Relaxed structures: Cmcm Y3Ge4(001) on P63/mmc SrIn2P2(0001)

4 cells of Y3Ge4(001) on 6 of SrIn2P2(0001), with [100] along [11-20]; the film is strained by +1.0% and +0.4% in the plane and −0.2% along its normal. The learned potential PET-MAD placed the film on the substrate, for up to three pairs of terminations. DFT then relaxed up to 6 Å on each side of the interface, with the rest of the substrate held and the rest of the film rigid, and the same atoms of each slab alone.

The interface (32 Ge, 36 In, 36 P, 18 Sr and 24 Y atoms), relaxed in r2SCAN+rVV10:
146
Lattice="4.1076 0 0 0 21.3436 0 0 0 51.84" pbc="T T F"
In 2.053 1.188 6.547
In 0 4.745 6.547
In 2.053 8.302 6.547
In 0 11.859 6.547
In 2.053 15.417 6.547
In 0 18.974 6.547
P 0 2.374 7.759
P 2.054 5.932 7.759
P 0 9.489 7.759
P 2.054 13.046 7.759
P 0 16.604 7.759
P 2.054 20.161 7.759
Sr 0 0.002 9.686
Sr 2.054 3.559 9.686
Sr 0 7.116 9.686
Sr 2.054 10.674 9.686
Sr 0 14.231 9.686
Sr 2.054 17.788 9.686
P 2.054 1.186 11.669
P 0 4.743 11.669
P 2.054 8.3 11.669
P 0 11.858 11.669
P 2.054 15.415 11.669
P 0 18.972 11.669
In 0 2.372 12.804
In 2.054 5.929 12.804
In 0 9.486 12.804
In 2.054 13.043 12.804
In 0 16.601 12.804
In 2.054 20.158 12.804
In 0 2.372 15.582
In 2.054 5.929 15.582
In 0 9.486 15.582
In 2.054 13.043 15.582
In 0 16.601 15.582
In 2.054 20.158 15.582
P 2.054 1.186 16.717
P 0 4.743 16.717
P 2.054 8.3 16.717
P 0 11.858 16.717
P 2.054 15.415 16.717
P 0 18.972 16.717
Sr 0 0 18.663
Sr 2.054 3.557 18.663
Sr 0 7.114 18.663
Sr 2.054 10.672 18.663
Sr 0 14.229 18.663
Sr 2.054 17.786 18.663
P 0 2.372 20.609
P 2.054 5.929 20.609
P 0 9.486 20.609
P 2.054 13.043 20.609
P 0 16.601 20.609
P 2.054 20.158 20.609
In 2.054 1.186 21.744
In 0 4.743 21.744
In 2.054 8.3 21.744
In 0 11.858 21.744
In 2.054 15.415 21.744
In 0 18.972 21.744
In 2.054 1.186 24.523
In 0 4.743 24.523
In 2.054 8.3 24.523
In 0 11.858 24.523
In 2.054 15.415 24.523
In 0 18.972 24.523
P 0 2.372 25.657
P 2.054 5.929 25.657
P 0 9.486 25.657
P 2.054 13.043 25.657
P 0 16.601 25.657
P 2.054 20.158 25.657
Sr 2.213 3.527 27.516
Sr 3.95 14.199 27.516
Sr 4.059 7.179 27.575
Sr 2.104 17.85 27.575
Sr 1.818 10.658 27.747
Sr 0.238 21.33 27.746
P 0.298 4.795 29.278
P 1.757 15.466 29.278
P 2.551 1.251 29.692
P 3.616 11.922 29.692
P 1.694 8.281 29.871
P 0.364 18.953 29.871
In 2.407 5.84 30.473
In 3.756 16.513 30.473
In 0.576 2.619 30.66
In 1.484 13.29 30.66
In 3.393 9.741 31.238
In 2.777 20.415 31.239
Y 1.088 7.555 32.782
Y 0.976 18.225 32.781
Y 2.817 2.082 32.902
Y 3.352 12.754 32.901
Ge 3.121 5.197 32.979
Ge 3.053 15.868 32.98
Ge 1.244 10.611 33.078
Ge 0.819 21.282 33.078
Ge 3.054 6.899 34.886
Ge 3.116 17.571 34.885
Ge 0.841 1.592 35.013
Y 0.985 4.504 34.962
Y 3.225 9.779 34.961
Ge 1.221 12.264 35.013
Y 1.079 15.176 34.963
Y 2.946 20.451 34.961
Ge 3.052 5.254 36.947
Ge 3.12 15.926 36.947
Ge 1.111 10.574 36.988
Ge 0.953 21.245 36.988
Y 1.025 7.484 37.128
Y 1.038 18.156 37.128
Y 2.997 2.151 37.153
Y 3.174 12.823 37.153
Ge 1.032 3.983 38.504
Ge 3.086 9.319 38.504
Ge 1.032 14.655 38.504
Ge 3.086 19.991 38.504
Y 1.031 0.421 39.877
Y 3.085 5.757 39.877
Y 1.031 11.093 39.877
Y 3.085 16.429 39.877
Ge 3.085 2.671 40.054
Ge 1.031 8.007 40.054
Ge 3.085 13.343 40.054
Ge 1.031 18.679 40.054
Y 1.031 3.448 41.99
Y 3.084 8.784 41.99
Y 1.031 14.12 41.99
Y 3.084 19.456 41.99
Ge 3.084 0.99 42.093
Ge 1.03 6.325 42.093
Ge 3.084 11.661 42.093
Ge 1.03 16.997 42.093
Ge 3.083 2.688 44.01
Ge 1.029 8.024 44.01
Ge 3.083 13.36 44.01
Ge 1.029 18.695 44.01
Y 1.027 0.379 44.232
Y 3.081 5.715 44.232
Y 1.027 11.051 44.232
Y 3.081 16.387 44.232
Ge 1.029 3.361 45.333
Ge 3.082 8.697 45.333
Ge 1.029 14.033 45.333
Ge 3.082 19.369 45.333

The strained slab of Cmcm Y3Ge4(001) alone (32 Ge and 24 Y atoms), relaxed in r2SCAN+rVV10:
56
Lattice="4.1076 0 0 0 21.3436 0 0 0 25.6" pbc="T T F"
Y 3.09 2.043 6.614
Ge 3.09 5.261 6.587
Y 1.036 7.38 6.614
Ge 1.035 10.596 6.587
Y 3.089 12.715 6.614
Ge 3.09 15.932 6.587
Y 1.035 18.051 6.614
Ge 1.036 21.267 6.587
Ge 1.036 1.499 8.609
Y 1.036 4.434 8.643
Ge 3.09 6.835 8.609
Y 3.089 9.77 8.644
Ge 1.035 12.171 8.609
Y 1.036 15.106 8.644
Ge 3.089 17.507 8.609
Y 3.09 20.442 8.644
Ge 3.09 5.158 10.659
Ge 1.036 10.494 10.659
Ge 3.09 15.83 10.659
Ge 1.036 21.166 10.659
Y 3.09 2.065 10.815
Y 1.036 7.401 10.815
Y 3.089 12.737 10.815
Y 1.036 18.073 10.815
Ge 1.036 3.9 12.176
Ge 3.09 9.236 12.176
Ge 1.036 14.572 12.176
Ge 3.09 19.907 12.176
Y 1.035 0.338 13.549
Y 3.089 5.674 13.549
Y 1.035 11.01 13.549
Y 3.089 16.346 13.549
Ge 3.089 2.588 13.726
Ge 1.035 7.924 13.726
Ge 3.089 13.26 13.726
Ge 1.035 18.596 13.726
Y 1.035 3.365 15.662
Y 3.088 8.701 15.662
Y 1.035 14.037 15.662
Y 3.088 19.373 15.662
Ge 3.088 0.906 15.765
Ge 1.034 6.242 15.765
Ge 3.088 11.578 15.765
Ge 1.034 16.914 15.765
Ge 3.087 2.604 17.682
Ge 1.033 7.941 17.682
Ge 3.087 13.276 17.682
Ge 1.033 18.612 17.682
Y 1.032 0.296 17.904
Y 3.085 5.632 17.904
Y 1.032 10.967 17.904
Y 3.085 16.303 17.904
Ge 1.033 3.278 19.005
Ge 3.086 8.614 19.005
Ge 1.033 13.95 19.005
Ge 3.086 19.286 19.005

The interface (32 Ge, 36 In, 36 P, 18 Sr and 24 Y atoms), relaxed in r2SCAN+rVV10:
146
Lattice="4.1076 0 0 0 21.3436 0 0 0 53.76" pbc="T T F"
In 2.053 1.188 7.45
In 0 4.745 7.45
In 2.053 8.302 7.45
In 0 11.859 7.45
In 2.053 15.417 7.45
In 0 18.974 7.45
P 0 2.374 8.662
P 2.054 5.932 8.662
P 0 9.489 8.662
P 2.054 13.046 8.662
P 0 16.604 8.662
P 2.054 20.161 8.662
Sr 0 0.002 10.59
Sr 2.054 3.559 10.59
Sr 0 7.116 10.59
Sr 2.054 10.674 10.59
Sr 0 14.231 10.59
Sr 2.054 17.788 10.59
P 2.054 1.186 12.572
P 0 4.743 12.572
P 2.054 8.3 12.572
P 0 11.858 12.572
P 2.054 15.415 12.572
P 0 18.972 12.572
In 0 2.372 13.707
In 2.054 5.929 13.707
In 0 9.486 13.707
In 2.054 13.043 13.707
In 0 16.601 13.707
In 2.054 20.158 13.707
In 0 2.372 16.486
In 2.054 5.929 16.486
In 0 9.486 16.486
In 2.054 13.043 16.486
In 0 16.601 16.486
In 2.054 20.158 16.486
P 2.054 1.186 17.62
P 0 4.743 17.62
P 2.054 8.3 17.62
P 0 11.858 17.62
P 2.054 15.415 17.62
P 0 18.972 17.62
Sr 0 0 19.566
Sr 2.054 3.557 19.566
Sr 0 7.114 19.566
Sr 2.054 10.672 19.566
Sr 0 14.229 19.566
Sr 2.054 17.786 19.566
P 0 2.372 21.513
P 2.054 5.929 21.513
P 0 9.486 21.513
P 2.054 13.043 21.513
P 0 16.601 21.513
P 2.054 20.158 21.513
In 2.054 1.186 22.647
In 0 4.743 22.647
In 2.054 8.3 22.647
In 0 11.858 22.647
In 2.054 15.415 22.647
In 0 18.972 22.647
In 2.054 1.186 25.426
In 0 4.743 25.426
In 2.054 8.3 25.426
In 0 11.858 25.426
In 2.054 15.415 25.426
In 0 18.972 25.426
P 0 2.372 26.56
P 2.054 5.929 26.56
P 0 9.486 26.56
P 2.054 13.043 26.56
P 0 16.601 26.56
P 2.054 20.158 26.56
Sr 0.045 0.005 28.469
Sr 2.121 3.588 28.541
Sr 0.061 7.124 28.515
Sr 2.006 10.682 28.475
Sr 4.037 14.255 28.542
Sr 1.997 17.784 28.505
P 2.177 8.341 30.345
P 3.992 19.001 30.318
P 2.166 1.2 30.364
P 3.989 11.871 30.376
P 1.863 15.407 30.718
P 0.2 4.742 30.757
In 0.128 2.234 31.58
In 1.916 12.922 31.602
In 3.891 16.801 31.628
In 1.852 20.098 31.644
In 2.277 6.137 31.65
In 0.21 9.457 31.665
Ge 0.886 1.615 34.076
Ge 1.012 12.351 34.084
Ge 3.103 17.676 34.103
Ge 2.872 6.975 34.157
Y 0.797 4.771 34.268
Y 2.926 10.059 34.331
Y 1.07 15.457 34.292
Y 3.041 20.732 34.375
Ge 2.892 2.772 35.365
Ge 3.098 13.501 35.425
Ge 0.912 8.212 35.59
Ge 0.944 18.826 35.554
Y 0.902 1.177 37.038
Y 2.97 6.492 37.044
Y 0.971 11.843 37.028
Y 3.005 17.157 37.032
Ge 0.918 4.288 37.223
Ge 2.989 9.601 37.215
Ge 0.95 14.953 37.226
Ge 2.989 20.271 37.232
Ge 2.988 0.556 39.186
Y 2.987 3.451 39.188
Ge 0.934 5.892 39.186
Y 0.933 8.787 39.188
Ge 2.988 11.227 39.186
Y 2.987 14.123 39.188
Ge 0.934 16.563 39.186
Y 0.933 19.459 39.188
Ge 0.932 4.222 41.181
Ge 2.986 9.557 41.181
Ge 0.932 14.893 41.181
Ge 2.986 20.229 41.181
Y 0.935 1.133 41.358
Y 2.989 6.468 41.358
Y 0.935 11.804 41.358
Y 2.989 17.14 41.358
Ge 2.991 2.894 42.769
Ge 0.937 8.23 42.769
Ge 2.991 13.566 42.769
Ge 0.937 18.902 42.769
Y 0.936 4.681 44.12
Y 2.989 10.017 44.12
Y 0.936 15.353 44.12
Y 2.989 20.689 44.12
Ge 0.936 1.597 44.276
Ge 2.989 6.933 44.276
Ge 0.936 12.269 44.276
Ge 2.989 17.605 44.276
Ge 0.93 0.097 46.326
Y 2.989 2.32 46.252
Ge 2.984 5.433 46.326
Y 0.935 7.655 46.252
Ge 0.93 10.769 46.326
Y 2.989 12.991 46.252
Ge 2.984 16.105 46.326
Y 0.935 18.327 46.252

The strained slab of Cmcm Y3Ge4(001) alone (32 Ge and 24 Y atoms), relaxed in r2SCAN+rVV10:
56
Lattice="4.1076 0 0 0 21.3436 0 0 0 25.6" pbc="T T F"
Ge 0.935 1.363 6.547
Ge 2.989 6.7 6.548
Ge 0.935 12.034 6.546
Ge 2.989 17.37 6.547
Y 0.935 4.567 7.098
Y 2.989 9.902 7.097
Y 0.935 15.238 7.098
Y 2.989 20.574 7.097
Ge 2.989 2.405 7.721
Ge 0.936 7.742 7.723
Ge 2.99 13.076 7.72
Ge 0.936 18.413 7.721
Y 0.935 1.195 9.707
Y 2.989 6.531 9.707
Y 0.935 11.866 9.707
Y 2.989 17.203 9.707
Ge 0.933 4.318 9.97
Ge 2.987 9.654 9.97
Ge 0.933 14.99 9.97
Ge 2.987 20.326 9.97
Ge 2.989 0.619 11.879
Y 2.987 3.514 11.881
Ge 0.935 5.955 11.879
Y 0.934 8.85 11.881
Ge 2.989 11.291 11.879
Y 2.987 14.186 11.881
Ge 0.935 16.627 11.879
Y 0.934 19.522 11.881
Ge 0.933 4.285 13.875
Ge 2.987 9.621 13.875
Ge 0.933 14.957 13.875
Ge 2.987 20.293 13.875
Y 0.936 1.196 14.052
Y 2.99 6.532 14.052
Y 0.936 11.867 14.052
Y 2.99 17.203 14.052
Ge 2.992 2.957 15.462
Ge 0.938 8.293 15.462
Ge 2.992 13.629 15.462
Ge 0.938 18.965 15.462
Y 0.936 4.745 16.813
Y 2.99 10.081 16.813
Y 0.936 15.416 16.813
Y 2.99 20.752 16.813
Ge 0.936 1.661 16.97
Ge 2.99 6.997 16.97
Ge 0.936 12.332 16.97
Ge 2.99 17.668 16.97
Y 2.99 2.383 18.945
Y 0.936 7.719 18.945
Y 2.99 13.055 18.945
Y 0.936 18.39 18.945
Ge 0.931 0.16 19.019
Ge 2.985 5.496 19.019
Ge 0.931 10.832 19.019
Ge 2.985 16.168 19.019

The interface (32 Ge, 36 In, 36 P, 18 Sr and 24 Y atoms), relaxed in r2SCAN+rVV10:
146
Lattice="4.1076 0 0 0 21.3436 0 0 0 51.84" pbc="T T F"
In 2.053 1.188 6.536
In 0 4.745 6.536
In 2.053 8.302 6.536
In 0 11.859 6.536
In 2.053 15.417 6.536
In 0 18.974 6.536
P 0 2.374 7.748
P 2.054 5.932 7.748
P 0 9.489 7.748
P 2.054 13.046 7.748
P 0 16.604 7.748
P 2.054 20.161 7.748
Sr 0 0.002 9.675
Sr 2.054 3.559 9.675
Sr 0 7.116 9.675
Sr 2.054 10.674 9.675
Sr 0 14.231 9.675
Sr 2.054 17.788 9.675
P 2.054 1.186 11.658
P 0 4.743 11.658
P 2.054 8.3 11.658
P 0 11.858 11.658
P 2.054 15.415 11.658
P 0 18.972 11.658
In 0 2.372 12.792
In 2.054 5.929 12.792
In 0 9.486 12.792
In 2.054 13.043 12.792
In 0 16.601 12.792
In 2.054 20.158 12.792
In 0 2.372 15.571
In 2.054 5.929 15.571
In 0 9.486 15.571
In 2.054 13.043 15.571
In 0 16.601 15.571
In 2.054 20.158 15.571
P 2.054 1.186 16.706
P 0 4.743 16.706
P 2.054 8.3 16.706
P 0 11.858 16.706
P 2.054 15.415 16.706
P 0 18.972 16.706
Sr 0 0 18.652
Sr 2.054 3.557 18.652
Sr 0 7.114 18.652
Sr 2.054 10.672 18.652
Sr 0 14.229 18.652
Sr 2.054 17.786 18.652
P 0 2.372 20.598
P 2.054 5.929 20.598
P 0 9.486 20.598
P 2.054 13.043 20.598
P 0 16.601 20.598
P 2.054 20.158 20.598
In 2.054 1.186 21.733
In 0 4.743 21.733
In 2.054 8.3 21.733
In 0 11.858 21.733
In 2.054 15.415 21.733
In 0 18.972 21.733
In 2.054 1.186 24.511
In 0 4.743 24.511
In 2.054 8.3 24.511
In 0 11.858 24.511
In 2.054 15.415 24.511
In 0 18.972 24.511
P 0 2.372 25.646
P 2.054 5.929 25.646
P 0 9.486 25.646
P 2.054 13.043 25.646
P 0 16.601 25.646
P 2.054 20.158 25.646
Sr 2.095 3.562 27.586
Sr 4.053 7.136 27.62
Sr 1.954 10.657 27.581
Sr 4.066 14.234 27.586
Sr 2.109 17.808 27.62
Sr 0.099 21.329 27.581
P 2.246 1.179 29.442
P 3.915 11.851 29.442
P 1.921 8.352 29.536
P 0.133 19.024 29.536
P 0.088 4.712 29.688
P 1.965 15.384 29.688
In 0.201 2.263 30.616
In 2.106 6.051 30.632
In 1.852 12.934 30.616
In 4.055 16.722 30.631
In 3.938 9.516 30.871
In 2.224 20.188 30.871
Ge 0.872 1.042 32.944
Ge 1.182 11.714 32.945
Ge 3.035 6.232 33.131
Ge 3.127 16.903 33.132
Y 3.189 9.659 33.999
Y 2.974 20.33 33.999
Y 0.939 4.283 34.089
Ge 1.025 7.477 34.078
Y 1.116 14.954 34.089
Ge 1.029 18.149 34.078
Ge 2.938 2.076 34.158
Ge 3.224 12.748 34.158
Y 0.961 1.236 36.223
Ge 3.035 3.669 36.224
Y 3.07 6.586 36.247
Ge 1.094 8.999 36.184
Y 1.093 11.907 36.223
Ge 3.128 14.34 36.224
Y 3.092 17.258 36.247
Ge 0.961 19.671 36.184
Ge 3.08 2.046 38.2
Ge 1.026 7.382 38.2
Ge 3.08 12.718 38.2
Ge 1.026 18.054 38.2
Y 1.029 4.293 38.377
Y 3.083 9.629 38.377
Y 1.029 14.965 38.377
Y 3.083 20.301 38.377
Ge 1.029 0.737 39.75
Ge 3.083 6.072 39.75
Ge 1.029 11.408 39.75
Ge 3.083 16.744 39.75
Y 3.082 2.526 41.122
Y 1.028 7.862 41.122
Y 3.082 13.198 41.122
Y 1.028 18.534 41.122
Ge 1.027 4.777 41.272
Ge 3.081 10.113 41.272
Ge 1.027 15.449 41.272
Ge 3.081 20.785 41.272
Y 1.03 0.171 43.291
Ge 1.029 3.105 43.316
Y 3.083 5.506 43.291
Ge 3.082 8.441 43.316
Y 1.03 10.842 43.291
Ge 1.029 13.777 43.316
Y 3.083 16.178 43.291
Ge 3.082 19.113 43.316
Y 3.082 2.572 45.329
Ge 1.03 4.709 45.335
Y 1.028 7.908 45.329
Ge 3.083 10.045 45.335
Y 3.082 13.244 45.329
Ge 1.03 15.381 45.335
Y 1.028 18.58 45.329
Ge 3.083 20.717 45.335

The strained slab of Cmcm Y3Ge4(001) alone (32 Ge and 24 Y atoms), relaxed in r2SCAN+rVV10:
56
Lattice="4.1076 0 0 0 21.3436 0 0 0 25.6" pbc="T T F"
Ge 1.026 0.988 6.699
Ge 3.08 6.352 6.692
Ge 1.026 11.688 6.683
Ge 3.08 17.018 6.689
Ge 3.08 2.08 7.721
Ge 1.026 7.409 7.75
Y 1.027 4.289 7.765
Y 3.081 9.618 7.766
Ge 3.08 12.737 7.75
Y 1.027 14.952 7.763
Ge 1.026 18.074 7.751
Y 3.081 20.284 7.767
Ge 3.081 3.615 9.863
Ge 1.027 8.956 9.87
Ge 3.081 14.291 9.866
Ge 1.027 19.627 9.87
Y 1.026 1.198 9.951
Y 3.08 6.532 9.953
Y 1.026 11.869 9.954
Y 3.08 17.203 9.954
Ge 3.079 2.001 11.88
Ge 1.025 7.337 11.88
Ge 3.079 12.672 11.88
Ge 1.025 18.008 11.88
Y 1.028 4.247 12.057
Y 3.082 9.583 12.057
Y 1.028 14.919 12.057
Y 3.082 20.255 12.057
Ge 1.028 0.691 13.43
Ge 3.082 6.027 13.43
Ge 1.028 11.363 13.43
Ge 3.082 16.698 13.43
Y 3.081 2.48 14.802
Y 1.028 7.816 14.802
Y 3.081 13.152 14.802
Y 1.028 18.488 14.802
Ge 1.026 4.731 14.952
Ge 3.08 10.068 14.952
Ge 1.026 15.403 14.952
Ge 3.08 20.739 14.952
Y 1.029 0.125 16.971
Ge 1.028 3.06 16.995
Y 3.083 5.461 16.971
Ge 3.082 8.396 16.995
Y 1.029 10.796 16.971
Ge 1.028 13.731 16.995
Y 3.083 16.132 16.971
Ge 3.082 19.067 16.995
Y 3.081 2.526 19.009
Ge 1.029 4.663 19.015
Y 1.027 7.862 19.009
Ge 3.083 9.999 19.015
Y 3.081 13.198 19.009
Ge 1.029 15.335 19.015
Y 1.027 18.534 19.009
Ge 3.083 20.671 19.015
